Relaxed structures from a DFT study of the aqueous equilibrium [Hf(C4H3O6)(OH)(H2O)4] ⇌ [Hf(C4H3O6)(OH)2(H2O)]⁻ + 2 H2O + H⁺; ligand, in any protonation state: L-tartrate

They can include metastable forms and fragments. Learned potentials proposed many of the starting structures.

A dissolved species (4 C, 10 H, 1 Hf and 10 O atoms, singlet), relaxed in B3LYP-D4 in a continuum of water:
25
pbc="F F F"
Hf -1.326 0.289 0.115
O -0.607 -1.668 0.734
C 0.629 -1.95 0.988
O 1.067 -3.082 1.192
C 1.561 -0.731 0.983
O 0.77 0.437 1.233
C 2.266 -0.514 -0.373
O 3.294 -1.459 -0.533
C 1.315 -0.527 -1.584
O 0.161 0.02 -1.427
O 1.716 -1.028 -2.636
H 2.331 -0.838 1.758
H 2.678 0.513 -0.332
O -0.543 2.475 0.025
O -2.511 1.522 -1.392
O -2.895 -0.84 -0.455
O -2.024 0.865 1.909
H 0.644 0.557 2.19
H 3.294 -1.712 -1.475
H -1.16 3.192 0.245
H 0.259 2.633 0.55
H -2.083 2.181 -1.964
H -3.126 1.015 -1.946
H -2.943 -1.748 -0.123
H -2.768 0.4 2.317

A dissolved species (4 C, 8 H, 1 Hf and 9 O atoms, singlet), relaxed in B3LYP-D4 in a continuum of water:
22
pbc="F F F"
Hf -1.528 0.513 0.038
O -0.799 -1.518 0.03
C 0.446 -1.842 0.185
O 0.899 -2.976 0.06
C 1.366 -0.655 0.498
O 0.537 0.315 1.147
C 1.995 -0.043 -0.78
O 3.014 -0.886 -1.254
C 0.989 0.289 -1.898
O -0.158 0.769 -1.543
O 1.336 0.12 -3.065
H 2.178 -0.974 1.165
H 2.413 0.936 -0.468
O -2.43 -0.187 1.959
O -1.542 2.359 0.721
O -3.169 0.34 -1.044
H 1.04 1.114 1.38
H 2.976 -0.852 -2.228
H -2.478 0.423 2.715
H -2.196 -1.062 2.313
H -0.99 2.879 1.319
H -3.9 0.939 -1.248

A dissolved species (4 C, 12 H, 1 Hf and 11 O atoms, singlet), relaxed in B3LYP-D4 in a continuum of water:
28
pbc="F F F"
Hf 0.221 0.184 1.011
O 0.395 1.331 -0.87
C -0.437 1.256 -1.85
O -0.306 1.823 -2.938
C -1.643 0.34 -1.59
O -1.813 0.186 -0.177
C -1.43 -1.077 -2.155
O -1.578 -1.075 -3.554
C -0.08 -1.688 -1.74
O 0.361 -1.401 -0.577
O 0.483 -2.444 -2.546
H -2.55 0.767 -2.036
H -2.205 -1.709 -1.68
O 2.363 -0.622 0.841
O 1.796 1.93 1.41
O 1 0.179 3.217
O -0.979 1.648 1.777
O -0.651 -1.382 1.975
H -2.291 0.948 0.197
H -0.923 -1.711 -3.898
H 2.388 -1.471 0.368
H 2.953 -0.693 1.609
H 1.375 2.804 1.36
H 2.531 1.961 0.775
H 1.023 -0.702 3.625
H 1.859 0.596 3.392
H -0.739 2.044 2.626
H -1.123 -2.024 1.427

A dissolved species (4 C, 8 H, 1 Hf and 9 O atoms, singlet), relaxed in B3LYP-D4 in a continuum of water:
22
pbc="F F F"
Hf -0.855 -0.094 -1.32
O -0.536 -1.545 0.249
C 0.06 -1.28 1.368
O 0.356 -2.111 2.223
C 0.426 0.204 1.545
O -0.467 0.999 0.755
C 1.858 0.527 1.063
O 2.791 0.021 1.984
C 2.181 0.049 -0.365
O 1.233 0.121 -1.242
O 3.322 -0.335 -0.612
H 0.351 0.487 2.603
H 1.91 1.633 1.015
O -1.329 1.685 -2.02
O -2.934 -0.28 -0.524
O -1.021 -1.31 -2.863
H -1.278 1.193 1.256
H 3.566 -0.271 1.471
H -1.454 2.565 -1.643
H -3.219 -1.104 -0.091
H -3.679 0.032 -1.065
H -1.283 -1.184 -3.785

A dissolved species (4 C, 10 H, 1 Hf and 10 O atoms, singlet), relaxed in B3LYP-D4 in a continuum of water:
25
pbc="F F F"
Hf 0.393 0.751 -0.603
O -1.629 -0.064 -0.191
C -1.777 -0.677 0.941
O -2.83 -1.196 1.323
C -0.483 -0.73 1.774
O 0.343 0.337 1.399
C 0.278 -2.061 1.536
O -0.395 -3.148 2.129
C 0.564 -2.342 0.052
O 0.878 -1.343 -0.701
O 0.509 -3.51 -0.345
H -0.74 -0.685 2.845
H 1.271 -1.915 2.005
O -0.615 0.309 -2.607
O 1.908 1.05 -1.92
O -0.889 2.598 -0.791
O 1.615 2.365 0.428
H -0.288 -3.904 1.522
H -0.371 0.848 -3.378
H -1.582 0.218 -2.618
H 2.806 1.288 -1.651
H -1.727 2.534 -1.279
H -0.478 3.442 -1.046
H 1.951 3.113 -0.093
H 1.287 2.724 1.269

A dissolved species (4 C, 12 H, 1 Hf and 11 O atoms, singlet), relaxed in B3LYP-D4 in a continuum of water:
28
pbc="F F F"
Hf 1.039 -0.169 -0.34
O -0.273 0.565 -1.875
C -1.452 1.01 -1.557
O -2.286 1.402 -2.374
C -1.719 0.999 -0.046
O -0.541 0.658 0.622
C -2.861 0.024 0.293
O -2.542 -1.298 -0.12
C -3.161 0.036 1.812
O -3.488 1.128 2.335
O -3.059 -1.079 2.394
H -2.061 2.011 0.236
H -3.77 0.372 -0.229
O 0.347 -2.035 -0.406
O 1.52 -0.14 1.888
O 2.082 -0.316 -2.352
O 3.108 -1.203 -0.061
O 2.296 1.737 -0.267
H 1.779 0.232 -3.094
H -0.626 -2.057 -0.334
H 3.09 -2.107 0.297
H 0.734 -0.009 2.446
H 3.033 1.889 -0.881
H -2.639 -1.824 0.703
H 3.794 -0.73 0.44
H 3.046 -0.404 -2.417
H 2.062 -0.829 2.306
H 2.548 2.138 0.582

A dissolved species (4 C, 12 H, 1 Hf and 11 O atoms, singlet), relaxed in B3LYP-D4 in a continuum of water:
28
pbc="F F F"
Hf 1.011 1.133 -0.222
O -0.417 1.403 -1.859
C -1.626 0.961 -1.759
O -2.484 1.05 -2.644
C -1.917 0.284 -0.41
O -0.846 0.491 0.45
C -2.165 -1.229 -0.637
O -1.101 -1.858 -1.31
C -2.5 -1.86 0.713
O -3.52 -1.599 1.323
O -1.57 -2.696 1.165
H -2.853 0.715 -0.009
H -3.063 -1.343 -1.263
O 3.244 1.261 0.499
O 1.066 1.005 2.118
O 0.983 3.129 0.011
O 2.199 0.806 -1.862
O 1.418 -1.151 0.071
H -0.259 -1.691 -0.842
H -1.839 -3.048 2.035
H 3.59 0.724 1.23
H 3.817 1.075 -0.264
H 1.717 0.47 2.6
H 0.192 0.667 2.383
H 1.657 3.626 0.493
H 1.752 0.731 -2.715
H 2.262 -1.518 -0.24
H 1.254 -1.538 0.948

A dissolved species (4 C, 8 H, 1 Hf and 9 O atoms, singlet), relaxed in B3LYP-D4 in a continuum of water:
22
pbc="F F F"
Hf -0.188 -1.307 -0.363
O 0.773 0.07 -1.697
C 1.529 0.974 -1.14
O 2.093 1.881 -1.748
C 1.618 0.817 0.393
O 1.32 -0.515 0.716
C 0.616 1.758 1.116
O 1.044 3.098 1.044
C -0.841 1.627 0.629
O -1.268 0.451 0.316
O -1.534 2.649 0.588
H 2.631 1.098 0.726
H 0.604 1.409 2.167
O -1.325 -2.204 1.323
O -1.818 -1.315 -1.901
O 0.49 -3.054 -0.885
H 0.24 3.641 0.948
H -1.135 -3.093 1.666
H -1.66 -1.666 2.06
H -2.214 -0.478 -2.198
H -1.739 -1.887 -2.684
H 0.765 -3.955 -1.076

A dissolved species (4 C, 12 H, 1 Hf and 11 O atoms, singlet), relaxed in B3LYP-D4 in a continuum of water:
28
pbc="F F F"
Hf -0.617 -0.078 -0.585
O 1.643 0.042 -0.554
C 2.224 -0.374 0.519
O 3.448 -0.393 0.699
C 1.231 -0.818 1.608
O 0.03 -1.195 0.999
C 0.957 0.347 2.593
O 2.041 0.545 3.474
C 0.597 1.658 1.874
O -0.111 1.582 0.81
O 0.996 2.722 2.372
H 1.668 -1.649 2.188
H 0.051 0.048 3.156
O -0.088 1.689 -1.933
O -2.112 -0.014 -2.442
O -2.439 0.57 0.08
O 0.34 -1.315 -2.297
O -1.766 -2.102 -0.614
H 2.122 1.51 3.593
H 0.298 2.459 -1.484
H -0.806 2.02 -2.497
H -2.225 -0.735 -3.082
H -2.998 0.178 -2.09
H -2.419 1.187 0.825
H 1.266 -1.066 -2.455
H -0.049 -1.541 -3.157
H -1.267 -2.784 -0.134
H -2.015 -2.494 -1.467

A dissolved species (4 C, 10 H, 1 Hf and 10 O atoms, singlet), relaxed in B3LYP-D4 in a continuum of water:
25
pbc="F F F"
Hf -0.169 0.286 -1.648
O -0.809 -1.254 3.578
C -0.767 -1.291 2.363
O -0.558 -2.413 1.693
C -0.958 -0.067 1.451
O -0.915 -0.476 0.123
C 0.104 0.992 1.796
O 1.39 0.382 1.665
C -0.037 2.212 0.861
O 0.105 1.988 -0.407
O -0.269 3.325 1.333
H -1.944 0.363 1.712
H -0.049 1.33 2.83
O -0.245 -1.799 -2.5
O 1.763 -0.639 -0.785
O 1.035 1.075 -3.04
O -1.89 0.699 -2.575
H -0.587 -2.155 0.735
H 2.071 0.965 2.035
H -1.103 -2.175 -2.757
H 0.264 -2.513 -2.08
H 2.593 -0.374 -1.21
H 1.808 -0.329 0.158
H 1.939 1.411 -3.073
H -2.771 0.455 -2.259

A dissolved species (4 C, 10 H, 1 Hf and 10 O atoms, singlet), relaxed in B3LYP-D4 in a continuum of water:
25
pbc="F F F"
Hf 0.394 1.366 -1.703
O -0.522 2.042 0.138
C -0.424 1.522 1.311
O -0.965 1.953 2.328
C 0.438 0.25 1.395
O 1.004 0.018 0.103
C -0.419 -0.942 1.841
O -1.503 -1.157 0.948
C 0.427 -2.217 1.94
O 1.449 -2.274 2.594
O -0.034 -3.261 1.269
H 1.236 0.416 2.132
H -0.788 -0.731 2.856
O 1.305 -0.037 -2.801
O -0.661 2.405 -3.055
O -1.433 -0.068 -1.562
O 1.914 2.654 -1.496
H 1.599 -0.913 -2.521
H 2.827 2.532 -1.789
H -1.535 2.15 -3.381
H -1.479 -0.762 -2.239
H -2.348 -1.069 1.416
H 1.898 -0.356 0.158
H -0.859 -2.997 0.806
H -1.522 -0.522 -0.689

A dissolved species (4 C, 10 H, 1 Hf and 10 O atoms, singlet), relaxed in B3LYP-D4 in a continuum of water:
25
pbc="F F F"
Hf 0.637 1.16 -1.89
O -0.553 1.738 -0.167
C -0.514 1.219 1.005
O -1.233 1.537 1.959
C 0.527 0.117 1.214
O 1.045 -0.245 -0.058
C -0.044 -1.082 1.997
O -0.232 -0.749 3.355
C -1.331 -1.677 1.406
O -1.552 -1.796 0.213
O -2.203 -2.116 2.296
H 1.332 0.539 1.837
H 0.701 -1.895 1.954
O 1.771 -0.156 -2.879
O -0.266 2.186 -3.355
O -1.122 -0.336 -2.036
O 2.034 2.515 -1.418
H 2.116 -1.005 -2.574
H 2.98 2.471 -1.61
H -1.066 1.901 -3.817
H -1.114 -0.937 -2.797
H -0.698 0.111 3.382
H 1.903 -0.695 0.018
H -1.875 -1.905 3.197
H -1.243 -0.899 -1.233

A dissolved species with 12 outer waters (4 C, 34 H, 1 Hf and 22 O atoms, singlet), relaxed in B3LYP-D4 in a continuum of water:
61
pbc="F F F"
Hf 1.234 -0.136 0.118
O -0.795 -0.6 0.899
C -0.864 -1.28 1.997
O -1.916 -1.709 2.484
C 0.509 -1.543 2.633
O 1.415 -0.591 2.141
C 1.005 -2.977 2.298
O 0.279 -3.95 3.011
C 0.963 -3.246 0.791
O 1.371 -2.305 0.024
O 0.545 -4.339 0.381
H 0.414 -1.479 3.73
H 2.072 -2.996 2.59
O 0.003 -0.622 -1.699
O 2.774 -0.31 -1.236
O 0.189 1.789 -0.238
O 2.695 1.402 0.8
H 0.057 -4.656 2.376
H 0.151 -0.006 -2.467
H -0.989 -0.675 -1.581
H 2.734 -0.999 -1.913
H -0.618 1.85 -0.846
H 0.717 2.591 -0.372
H 3.247 1.791 0.079
H 2.404 2.168 1.387
O 0.809 1.481 3.88
H -0.174 1.557 3.834
H 1.048 0.767 3.241
O 0.226 1.211 -3.653
H 0.226 0.979 -4.594
H 0.93 1.904 -3.534
O -4.035 -1.066 0.777
H -3.331 -1.389 1.388
H -3.984 -0.1 0.9
O -0.118 -3.486 -2.33
H 0.082 -3.926 -1.477
H 0.083 -2.546 -2.151
O -2.755 -3.142 -2.987
H -2.806 -3.124 -3.954
H -1.81 -3.358 -2.78
O -2.705 1.445 1.162
H -2.008 0.793 0.927
H -2.604 2.161 0.518
O -1.942 1.767 3.787
H -2.198 2.641 4.116
H -2.25 1.743 2.849
O -1.826 1.934 -1.923
H -1.247 1.804 -2.706
H -2.292 1.074 -1.843
O 1.955 3.363 2.389
H 1.275 3.918 1.976
H 1.461 2.765 3.02
O -2.674 -0.749 -1.646
H -3.141 -0.93 -0.796
H -2.805 -1.557 -2.2
O 3.927 2.01 -1.565
H 4.884 2.015 -1.717
H 3.629 1.055 -1.616
O 2.085 3.129 -3.248
H 2.795 2.796 -2.645
H 1.696 3.888 -2.788

A dissolved species with 12 outer waters (4 C, 34 H, 1 Hf and 22 O atoms, singlet), relaxed in B3LYP-D4 in a continuum of water:
61
pbc="F F F"
Hf 0.658 -0.064 -0.146
O -1.342 -0.977 -0.031
C -1.652 -1.677 1.003
O -2.777 -2.152 1.208
C -0.464 -1.888 1.949
O 0.39 -0.776 1.819
C 0.311 -3.182 1.577
O -0.451 -4.327 1.885
C 0.767 -3.204 0.111
O 1.268 -2.122 -0.368
O 0.654 -4.252 -0.536
H -0.82 -1.998 2.986
H 1.238 -3.159 2.181
O -0.113 -0.358 -2.25
O 2.344 0.327 -1.249
O -0.582 1.739 -0.378
O 1.726 1.42 1.154
H -0.352 -4.939 1.132
H 0.383 0.155 -2.937
H -1.096 -0.26 -2.429
H 3.165 0.595 -0.814
H -1.566 1.785 -0.198
H -0.351 2.312 -1.154
H 1.955 2.258 0.653
H 1.187 1.687 1.937
O 1.447 0.911 5.413
H 1.905 0.256 4.829
H 2.113 1.589 5.604
O -0.128 1.49 3.207
H 0.344 1.404 4.069
H -0.081 0.583 2.813
O 2.213 3.612 -0.283
H 3.133 3.683 -0.58
H 1.685 3.485 -1.105
O -3.136 1.872 0.306
H -3.572 2.696 0.039
H -3.064 1.916 1.3
O 1.738 0.903 -3.771
H 1.92 0.096 -4.308
H 2.176 0.726 -2.896
O -4.324 -0.488 -0.588
H -3.879 -1.155 -0.021
H -4.006 0.369 -0.223
O -2.815 1.868 2.977
H -1.84 1.789 3.138
H -3.081 2.692 3.412
O 2.183 -1.601 -4.915
H 1.61 -2.173 -4.351
H 1.881 -1.761 -5.822
O 0.408 -2.961 -3.239
H 0.168 -2.103 -2.829
H 0.648 -3.52 -2.475
O -2.698 -0.23 -2.818
H -3.294 -0.354 -2.035
H -2.973 0.611 -3.214
O 2.427 -0.934 3.632
H 1.734 -0.878 2.925
H 3.254 -0.684 3.192
O 0.497 3.095 -2.439
H 0.097 3.812 -2.955
H 0.832 2.443 -3.09

A dissolved species with 12 outer waters (4 C, 34 H, 1 Hf and 22 O atoms, singlet), relaxed in B3LYP-D4 in a continuum of water:
61
pbc="F F F"
Hf 0.112 0.141 -0.228
O 0.74 -1.869 0.407
C 1.98 -2.235 0.505
O 2.355 -3.379 0.755
C 2.975 -1.096 0.251
O 2.312 0.135 0.511
C 3.471 -1.059 -1.213
O 4.381 -2.104 -1.445
C 2.325 -1.083 -2.235
O 1.284 -0.384 -1.963
O 2.462 -1.752 -3.266
H 3.849 -1.208 0.907
H 3.962 -0.075 -1.335
O 0.824 2.265 -0.152
O -0.986 1.397 -1.785
O -1.583 -0.909 -0.688
O -0.481 0.544 1.69
H 2.311 0.357 1.502
H 4.185 -2.458 -2.332
H 0.146 2.995 -0.134
H 1.513 2.549 0.504
H -0.489 2.102 -2.228
H -1.42 0.858 -2.498
H -1.696 -1.866 -0.502
H -1.048 -0.1 2.163
O -2.485 -1.114 2.847
H -3.088 -0.746 2.152
H -2.892 -0.9 3.7
O -3.757 0.046 0.701
H -3.486 0.952 0.955
H -3.013 -0.268 0.128
O -0.971 -3.301 2.113
H -1.544 -2.582 2.464
H -0.293 -2.821 1.59
O -0.119 -2.436 -4.246
H -0.764 -1.75 -3.965
H 0.761 -2.094 -3.978
O -2.428 2.438 1.582
H -1.673 1.797 1.688
H -2.665 2.714 2.48
O -2.02 -0.578 -3.278
H -2.012 -0.868 -2.323
H -2.944 -0.61 -3.567
O -0.344 -4.512 -2.359
H -0.958 -4.208 -1.657
H -0.305 -3.773 -3.007
O 0.709 5.413 2.007
H 1.011 6.286 1.712
H 0.062 5.116 1.324
O 2.438 3.342 1.733
H 1.908 4.17 1.873
H 3.334 3.628 1.5
O 1.926 0.92 2.948
H 2.142 1.853 2.729
H 0.971 0.833 2.698
O -0.979 4.214 0.184
H -1.639 3.661 0.681
H -1.457 4.622 -0.554
O -2.092 -3.642 -0.331
H -3.029 -3.889 -0.325
H -1.791 -3.678 0.613

A dissolved species with 12 outer waters (4 C, 34 H, 1 Hf and 22 O atoms, singlet), relaxed in B3LYP-D4 in a continuum of water:
61
pbc="F F F"
Hf -0.291 0.543 -0.884
O 0.666 -1.283 -0.065
C 1.906 -1.32 0.293
O 2.533 -2.346 0.571
C 2.58 0.055 0.319
O 1.564 1.042 0.421
C 3.388 0.347 -0.965
O 4.587 -0.387 -0.962
C 2.598 0.104 -2.262
O 1.355 0.441 -2.26
O 3.193 -0.369 -3.233
H 3.265 0.118 1.175
H 3.593 1.435 -0.94
O -0.038 2.795 -0.863
O -1.448 1.481 -2.561
O -1.536 -0.943 -1.59
O -1.422 0.852 0.779
H 1.265 1.146 1.391
H 4.737 -0.678 -1.881
H -0.868 3.236 -0.572
H 0.681 3.227 -0.319
H -1.117 2.264 -3.027
H -2.001 0.933 -3.186
H -1.774 -1.644 -0.964
H -2.068 0.153 1.044
O -0.619 -4.786 -1.293
H 0.229 -4.914 -0.805
H -0.41 -4.124 -1.993
O 0.443 3.505 4.131
H 0.017 4.116 3.482
H -0.161 3.476 4.889
O -2.851 -0.374 -3.832
H -3.81 -0.279 -3.726
H -2.53 -0.802 -2.995
O -1.268 -3.074 0.767
H -1.224 -3.72 0.019
H -0.511 -2.474 0.58
O 1.625 -4.979 0.363
H 1.093 -5.063 1.184
H 1.934 -4.044 0.387
O -3.133 -1.204 1.518
H -2.568 -1.956 1.217
H -3.917 -1.234 0.95
O -0.58 5.003 2.09
H -1.282 4.499 1.608
H -0.903 5.913 2.176
O 0.475 1.147 2.735
H 0.45 1.997 3.242
H -0.371 1.095 2.228
O 1.637 4.205 0.666
H 0.917 4.629 1.192
H 2.046 4.927 0.165
O -0.097 -4.79 2.601
H -0.61 -4.164 2.035
H -0.701 -5.528 2.771
O -0.069 -2.739 -3.109
H -0.488 -2.805 -3.98
H -0.571 -2.031 -2.637
O -2.249 3.409 0.656
H -3.19 3.524 0.458
H -2.101 2.435 0.799

A dissolved species with 12 outer waters (4 C, 36 H, 1 Hf and 23 O atoms, singlet), relaxed in B3LYP-D4 in a continuum of water:
64
pbc="F F F"
Hf 0.235 0.918 0.155
O -1.575 -0.363 0.338
C -1.832 -0.91 1.469
O -2.811 -1.645 1.686
C -0.769 -0.6 2.527
O -0.174 0.62 2.197
C 0.313 -1.714 2.54
O -0.168 -2.876 3.182
C 0.842 -2.068 1.142
O 1.079 -1.113 0.319
O 1.019 -3.269 0.882
H -1.225 -0.577 3.53
H 1.169 -1.292 3.099
O -0.256 0.036 -1.875
O 1.319 2.041 -1.302
O -1.538 2.15 -0.467
O 0.431 2.995 1.172
H 0.141 -3.635 2.65
H 0.445 0.032 -2.554
H -0.817 -0.777 -2.01
H 2.051 2.572 -0.957
H -2.4 1.706 -0.676
H -1.337 2.796 -1.193
H 0.444 3.728 0.536
H -0.35 3.155 1.769
O 2.353 1.072 1.081
H 2.624 1.984 1.267
H 3.131 0.63 0.629
O -3.984 1.065 -0.81
H -4.602 1.426 -1.463
H -4.054 0.075 -0.873
O -1.714 -2.17 -2.329
H -1.023 -2.86 -2.127
H -1.902 -2.267 -3.275
O 4.812 0.445 -2.662
H 5.225 1.307 -2.821
H 3.886 0.538 -2.992
O -0.465 3.731 -2.37
H -0.689 3.476 -3.278
H 0.295 3.141 -2.108
O -4.061 -1.671 -0.821
H -3.287 -1.911 -1.377
H -3.706 -1.736 0.097
O 2.394 -1.964 -2.072
H 2.343 -1.188 -2.661
H 2.019 -1.638 -1.226
O 2.135 0.609 -3.332
H 1.937 1.033 -4.18
H 1.883 1.267 -2.611
O 4.443 -0.126 -0.016
H 5.252 0.124 0.456
H 4.611 0.107 -0.965
O -1.617 2.78 2.911
H -2.494 2.626 2.489
H -1.164 1.904 2.824
O 0.35 -3.835 -1.802
H 0.504 -3.781 -0.834
H 1.061 -3.247 -2.144
O 0.541 -2.994 5.868
H 0.313 -2.983 4.911
H 1.438 -3.357 5.901
O -4.095 2.057 1.811
H -4.82 2.698 1.859
H -4.109 1.723 0.885

A dissolved species with 12 outer waters (4 C, 36 H, 1 Hf and 23 O atoms, singlet), relaxed in B3LYP-D4 in a continuum of water:
64
pbc="F F F"
Hf 0.372 -0.174 0.306
O -1.719 -0.616 0.876
C -1.938 -1.432 1.841
O -3.068 -1.82 2.18
C -0.643 -1.934 2.488
O 0.358 -0.993 2.235
C -0.239 -3.307 1.871
O -1.05 -4.346 2.369
C -0.261 -3.298 0.336
O 0.238 -2.278 -0.267
O -0.764 -4.265 -0.255
H -0.792 -2.095 3.568
H 0.815 -3.463 2.165
O -0.953 -0.254 -1.615
O 1.51 0.833 -1.171
O -0.856 1.784 0.399
O 1.596 1.246 1.568
H -1.298 -4.896 1.603
H -0.49 -0.019 -2.46
H -1.772 0.3 -1.558
H 2.464 0.877 -1.016
H -1.755 1.66 0.008
H -0.432 2.51 -0.141
H 1.8 2.099 1.154
H 1.321 1.438 2.518
O 2.504 -1.121 0.487
H 3.138 -0.494 0.868
H 2.911 -1.454 -0.363
O 2.525 -1.401 3.783
H 1.742 -1.249 3.189
H 3.181 -1.822 3.209
O 2.152 5.314 -0.535
H 3.076 5.162 -0.791
H 2.18 5.394 0.432
O 1.069 -2.448 -2.967
H 0.852 -1.591 -3.379
H 0.639 -2.415 -2.085
O -2.556 -2.579 -1.924
H -2.09 -3.305 -1.471
H -1.923 -1.831 -1.869
O 3.511 -2.09 -1.789
H 4.027 -1.433 -2.282
H 2.684 -2.222 -2.32
O 0.79 1.75 4.023
H 1.167 2.564 4.389
H -0.152 1.971 3.804
O 0.693 0.385 -3.663
H 0.328 1.253 -3.953
H 1.185 0.603 -2.826
O -1.712 2.156 3.063
H -1.44 2.103 2.121
H -2.094 3.04 3.168
O -4.445 -1.222 -0.32
H -4.107 -1.384 0.587
H -3.855 -1.774 -0.884
O 0.466 3.281 -1.363
H 0.993 2.434 -1.362
H 1.081 3.994 -1.074
O -0.372 2.946 -3.975
H -0.074 3.199 -3.067
H 0.086 3.558 -4.571
O -3.175 1.141 -0.977
H -3.73 0.357 -0.725
H -3.7 1.676 -1.589

A dissolved species (4 C, 11 H, 1 Hf and 11 O atoms, charge -1, singlet), relaxed in B3LYP-D4 in a continuum of water:
27
pbc="F F F"
Hf 1.755 -1.028 0.823
O -0.363 -0.738 0.484
C -1.323 0.045 0.814
O -1.278 0.846 1.767
C -2.566 0.002 -0.085
O -2.886 -1.308 -0.502
C -2.351 0.933 -1.316
O -2.148 2.268 -0.911
C -1.169 0.426 -2.169
O -0.181 1.208 -2.279
O -1.265 -0.725 -2.657
H -3.414 0.397 0.492
H -3.268 0.858 -1.924
O 2.039 -2.171 -0.808
O 1.257 0.566 2.415
O 1.425 -2.53 2.113
O 3.664 -0.577 1.254
O 1.808 0.832 -0.539
H -2.343 -1.499 -1.296
H -1.244 2.493 -1.209
H 2.119 -1.837 -1.711
H 1.768 1.39 2.388
H 0.29 0.815 2.316
H 1.95 -2.767 2.889
H 3.989 0.11 1.851
H 1.086 0.973 -1.212
H 2.648 1.017 -0.987

A dissolved species (4 C, 9 H, 1 Hf and 10 O atoms, charge -1, singlet), relaxed in B3LYP-D4 in a continuum of water:
24
pbc="F F F"
Hf 1.133 -0.426 0.333
O -0.634 -1.631 -0.388
C -1.316 -1.142 -1.366
O -2.341 -1.652 -1.838
C -0.745 0.19 -1.881
O 0.609 0.259 -1.552
C -1.491 1.394 -1.241
O -2.791 1.535 -1.774
C -1.543 1.347 0.298
O -0.494 0.954 0.925
O -2.59 1.715 0.852
H -0.908 0.254 -2.971
H -0.875 2.28 -1.491
O 2.717 0.838 0.023
O 1.972 0.2 2.413
O 0.204 -1.704 2.076
O 2.232 -2.107 -0.023
H -3.367 1.767 -1.022
H 2.816 1.179 -0.877
H 1.371 0.318 3.167
H 2.511 1.006 2.357
H 0.814 -2.21 2.638
H -0.418 -2.348 1.698
H 3.135 -2.016 -0.357

A dissolved species (4 C, 7 H, 1 Hf and 9 O atoms, charge -1, singlet), relaxed in B3LYP-D4 in a continuum of water:
21
pbc="F F F"
Hf 0.777 -0.655 1.172
O 0.881 -1.086 -1.02
C 0.815 -0.055 -1.795
O 0.833 -0.095 -3.031
C 0.664 1.275 -1.028
O 1.186 1.123 0.264
C -0.834 1.68 -0.93
O -1.316 2.148 -2.17
C -1.743 0.561 -0.386
O -1.292 -0.166 0.571
O -2.87 0.437 -0.885
H 1.182 2.075 -1.583
H -0.868 2.487 -0.173
O 0.507 0.011 3.043
O -0.236 -2.677 1.287
O 2.558 -1.53 1.483
H -2.223 1.798 -2.258
H -0.061 0.708 3.395
H -1.206 -2.732 1.303
H 0.101 -3.355 1.896
H 3.147 -1.953 0.845

A dissolved species (4 C, 7 H, 1 Hf and 9 O atoms, charge -1, singlet), relaxed in B3LYP-D4 in a continuum of water:
21
pbc="F F F"
Hf -0.68 1.289 -0.98
O -0.633 -0.867 -1.411
C -0.397 -1.773 -0.526
O -0.26 -2.976 -0.758
C -0.241 -1.237 0.909
O -0.934 0.013 1.023
C 1.235 -0.97 1.277
O 1.893 -2.186 1.536
C 1.998 -0.146 0.224
O 1.359 0.81 -0.341
O 3.181 -0.433 0.008
H -0.649 -1.959 1.628
H 1.205 -0.34 2.187
O -0.635 2.946 0.153
O -2.684 1.163 -1.202
O -0.098 1.981 -2.766
H -3.283 1.861 -0.903
H -0.664 2.08 -3.544
H -0.625 2.986 1.119
H 2.787 -2.098 1.153
H -1.874 -0.146 1.214

A dissolved species (4 C, 9 H, 1 Hf and 10 O atoms, charge -1, singlet), relaxed in B3LYP-D4 in a continuum of water:
24
pbc="F F F"
Hf 0.052 -1.168 -0.307
O -0.913 -0.903 1.669
C -1.452 0.255 1.875
O -1.94 0.625 2.947
C -1.38 1.174 0.636
O -1.345 0.37 -0.506
C -0.04 1.939 0.716
O 0.936 0.886 0.711
C 0.112 2.899 -0.482
O -0.551 3.957 -0.428
O 0.882 2.553 -1.428
H -2.219 1.888 0.642
H 0.035 2.52 1.648
O -0.514 -3.233 0.548
O 1.034 0.007 -1.991
O 1.961 -1.64 0.258
O -0.618 -2.266 -1.872
H -0.197 -4.005 0.052
H -0.565 -1.862 -2.75
H 2.234 -2.564 0.159
H 1.95 -0.246 -2.185
H -0.297 -3.396 1.481
H 1.038 1.002 -1.799
H 1.798 1.21 0.406

A dissolved species (4 C, 11 H, 1 Hf and 11 O atoms, charge -1, singlet), relaxed in B3LYP-D4 in a continuum of water:
27
pbc="F F F"
Hf 0.273 -1.449 -0.446
O -1.372 -0.088 -1.082
C -1.178 1.184 -1.026
O -2.018 2.039 -1.343
C 0.224 1.597 -0.544
O 0.974 0.46 -0.243
C 0.196 2.624 0.625
O 0.362 3.941 0.126
C -1.057 2.576 1.527
O -1.426 1.459 1.99
O -1.611 3.675 1.768
H 0.686 2.145 -1.388
H 1.053 2.356 1.269
O -0.847 -1.003 1.511
O 1.094 -2.74 0.924
O -1.613 -2.821 -0.363
O 2.505 -1.45 -1.177
O 0.172 -2.334 -2.283
H -1.518 -3.676 -0.815
H -0.381 -1.359 2.282
H 0.868 -2.147 -2.927
H 1.848 -3.282 0.653
H 3.061 -0.833 -0.673
H -0.323 4.466 0.588
H -1.011 -0.019 1.69
H 2.975 -2.3 -1.173
H -1.938 -3.018 0.53

A dissolved species (4 C, 13 H, 1 Hf and 12 O atoms, charge -1, singlet), relaxed in B3LYP-D4 in a continuum of water:
30
pbc="F F F"
Hf -1.531 0.059 -0.999
O 0.431 -0.744 -0.386
C 1.677 -0.486 -0.456
O 2.2 0.257 -1.313
C 2.544 -1.104 0.653
O 2.076 -2.375 1.051
C 2.593 -0.144 1.879
O 3.268 1.053 1.564
C 1.163 0.145 2.384
O 0.794 1.354 2.352
O 0.459 -0.834 2.735
H 3.569 -1.22 0.274
H 3.136 -0.687 2.672
O -2.009 -0.505 0.899
O -3.715 -0.878 -1.005
O -2.641 1.648 -1.656
O -0.487 1.864 0.044
O -1.483 -1.37 -2.461
O -0.04 1.01 -2.55
H -1.287 -0.549 1.55
H -4.225 -0.648 -0.211
H -3.603 1.623 -1.571
H -0.117 0.578 -3.415
H -1.096 2.611 0.151
H -2.137 -2.082 -2.436
H 1.306 -2.224 1.637
H 2.603 1.761 1.68
H -0.052 1.719 0.925
H -4.279 -0.644 -1.761
H 0.886 0.809 -2.228
